Relaxed crystal structures

BaLaFe3O7 (Cmm2), relaxed in r2SCAN+U:
{"group": "Cmm2", "cell": {"a": 11.542, "b": 11.794, "c": 5.438}, "sites": [["Ba", "4e", 0, 0.3375, 0.51], ["La", "4d", 0.1607, 0, 0.4944], ["Fe", "4c", 0.25, 0.25, 0.0153], ["Fe", "4e", 0, 0.1392, 0.9744], ["Fe", "4d", 0.3496, 0, 0.0389], ["O", "2a", 0, 0, 0.8059], ["O", "2b", 0, 0.5, 0.1522], ["O", "4e", 0, 0.1235, 0.3138], ["O", "4d", 0.3408, 0, 0.7029], ["O", "8f", 0.1267, 0.2059, 0.8181], ["O", "8f", 0.2811, 0.1221, 0.216]]}

Ba2CoFe2O7 (P-421m), relaxed in r2SCAN+U:
{"group": "P-42_1m", "cell": {"a": 8.355, "c": 5.601}, "sites": [["Ba", "4e", 0.3395, 0.1605, 0.5075], ["Co", "2a", 0, 0, 0], ["Fe", "4e", 0.1425, 0.3575, 0.9755], ["O", "2c", 0, 0.5, 0.8289], ["O", "4e", 0.1405, 0.3595, 0.2963], ["O", "8f", 0.0826, 0.1623, 0.8285]]}

K2BaFe6O11 (P4bm), relaxed in r2SCAN+U:
{"group": "P4bm", "cell": {"a": 10.92, "c": 5.271}, "sites": [["Ba", "2a", 0, 0, 0.0044], ["K", "4c", 0.6783, 0.1783, 0.018], ["Fe", "8d", 0.2111, 0.0761, 0.534], ["Fe", "4c", 0.1174, 0.6174, 0.044], ["O", "8d", 0.0798, 0.1711, 0.6432], ["O", "8d", 0.2304, 0.0743, 0.182], ["O", "4c", 0.147, 0.647, 0.6915], ["O", "2b", 0.5, 0, 0.08]]}

K2NaFe3O6 (Cmc21), relaxed in r2SCAN+U:
{"group": "Cmc2_1", "cell": {"a": 8.603, "b": 16.62, "c": 5.396}, "sites": [["K", "8b", 0.1971, 0.0718, 0], ["Na", "4a", 0, 0.3349, 0.4006], ["Fe", "4a", 0, 0.4438, 0.9539], ["Fe", "8b", 0.2047, 0.1914, 0.4362], ["O", "4a", 0, 0.1494, 0.3748], ["O", "4a", 0, 0.4549, 0.6089], ["O", "8b", 0.1811, 0.3949, 0.0694], ["O", "8b", 0.2095, 0.2837, 0.6269]]}

CsBaFe3O6 (P21), relaxed in r2SCAN+U:
{"group": "P2_1", "cell": {"a": 8.397, "b": 5.699, "c": 10.218, "beta": 120.67}, "sites": [["Cs", "2a", 0.5039, 0.91, 0.1892], ["Ba", "2a", 0.0967, 0.929, 0.3025], ["Fe", "2a", 0.0379, 0.4196, 0.1048], ["Fe", "2a", 0.4682, 0.42, 0.3928], ["Fe", "2a", 0.8859, 0.4134, 0.3751], ["O", "2a", 0.0929, 0.1295, 0.054], ["O", "2a", 0.2566, 0.5809, 0.2435], ["O", "2a", 0.9114, 0.3527, 0.2076], ["O", "2a", 0.4225, 0.116, 0.4347], ["O", "2a", 1.0321, 0.2077, 0.536], ["O", "2a", 0.646, 0.39, 0.3372]]}

CsSrFe3O6 (P21), relaxed in r2SCAN+U:
{"group": "P2_1", "cell": {"a": 8.265, "b": 5.622, "c": 9.938, "beta": 119.19}, "sites": [["Cs", "2a", 0.5359, 0.91, 0.1888], ["Sr", "2a", 0.1256, 0.9179, 0.2981], ["Fe", "2a", 0.0408, 0.3957, 0.1064], ["Fe", "2a", 0.4694, 0.4168, 0.3897], ["Fe", "2a", 0.9015, 0.4144, 0.3858], ["O", "2a", 0.1036, 0.1064, 0.0512], ["O", "2a", 0.2566, 0.572, 0.237], ["O", "2a", 0.9358, 0.2946, 0.2263], ["O", "2a", 0.4291, 0.1046, 0.4308], ["O", "2a", 0.0297, 0.2353, 0.5691], ["O", "2a", 0.6552, 0.4011, 0.3376]]}

CsSrFe3O6 (P21), relaxed in HSE06:
{"group": "P2_1", "cell": {"a": 8.258, "b": 5.611, "c": 9.924, "beta": 118.4}, "sites": [["Cs", "2a", 0.5474, 0.91, 0.1935], ["Sr", "2a", 0.1314, 0.915, 0.2975], ["Fe", "2a", 0.0437, 0.3928, 0.1081], ["Fe", "2a", 0.4716, 0.4147, 0.3902], ["Fe", "2a", 0.904, 0.4146, 0.388], ["O", "2a", 0.0982, 0.1035, 0.0473], ["O", "2a", 0.2601, 0.5633, 0.2373], ["O", "2a", 0.9432, 0.2932, 0.2317], ["O", "2a", 0.4336, 0.1018, 0.4317], ["O", "2a", 0.0253, 0.2344, 0.5692], ["O", "2a", 0.6587, 0.4041, 0.3393]]}

RbSrFe3O6 (P21), relaxed in r2SCAN+U:
{"group": "P2_1", "cell": {"a": 8.244, "b": 5.588, "c": 10.021, "beta": 119.83}, "sites": [["Rb", "2a", 0.5469, 0.91, 0.2234], ["Sr", "2a", 0.1174, 0.9231, 0.2923], ["Fe", "2a", 0.0448, 0.4074, 0.108], ["Fe", "2a", 0.4712, 0.4195, 0.3903], ["Fe", "2a", 0.9037, 0.4279, 0.3877], ["O", "2a", 0.1024, 0.1145, 0.0517], ["O", "2a", 0.2628, 0.578, 0.2376], ["O", "2a", 0.9453, 0.3154, 0.2326], ["O", "2a", 0.4244, 0.1075, 0.4305], ["O", "2a", 0.0467, 0.2634, 0.579], ["O", "2a", 0.658, 0.394, 0.3403]]}

CsSrFe3O6 (P21), relaxed in r2SCAN+U:
{"group": "P2_1", "cell": {"a": 8.283, "b": 5.595, "c": 8.597, "beta": 95.04}, "sites": [["Cs", "2a", 0.4087, 0.88, 0.163], ["Sr", "2a", -0.0141, 0.805, 0.3375], ["Fe", "2a", -0.0114, 0.3557, 0.0962], ["Fe", "2a", 0.2796, 0.3751, 0.3979], ["Fe", "2a", 0.7088, 0.3745, 0.3716], ["O", "2a", 0.0143, 0.0226, 0.0932], ["O", "2a", 0.1585, 0.4922, 0.2223], ["O", "2a", 0.8069, 0.4642, 0.1934], ["O", "2a", 0.2001, 0.0822, 0.4684], ["O", "2a", 0.79, 0.0813, 0.448], ["O", "2a", 0.4877, 0.3796, 0.3428]]}

CsSrFe3O6 (Pca21), relaxed in r2SCAN+U:
{"group": "Pca2_1", "cell": {"a": 17.19, "b": 8.292, "c": 5.584}, "sites": [["Cs", "4a", 0.0759, 0.3911, 0.88], ["Sr", "4a", 0.1683, 0.9565, 0.802], ["Fe", "4a", 0.0488, 0.985, 0.3512], ["Fe", "4a", 0.1955, 0.2524, 0.3716], ["Fe", "4a", 0.1898, 0.6823, 0.3669], ["O", "4a", 0.0459, 0.0087, 0.0176], ["O", "4a", 0.1093, 0.1454, 0.4937], ["O", "4a", 0.1004, 0.7972, 0.4521], ["O", "4a", 0.2238, 0.1731, 0.0688], ["O", "4a", 0.234, 0.7623, 0.0825], ["O", "4a", 0.1696, 0.4661, 0.3741]]}
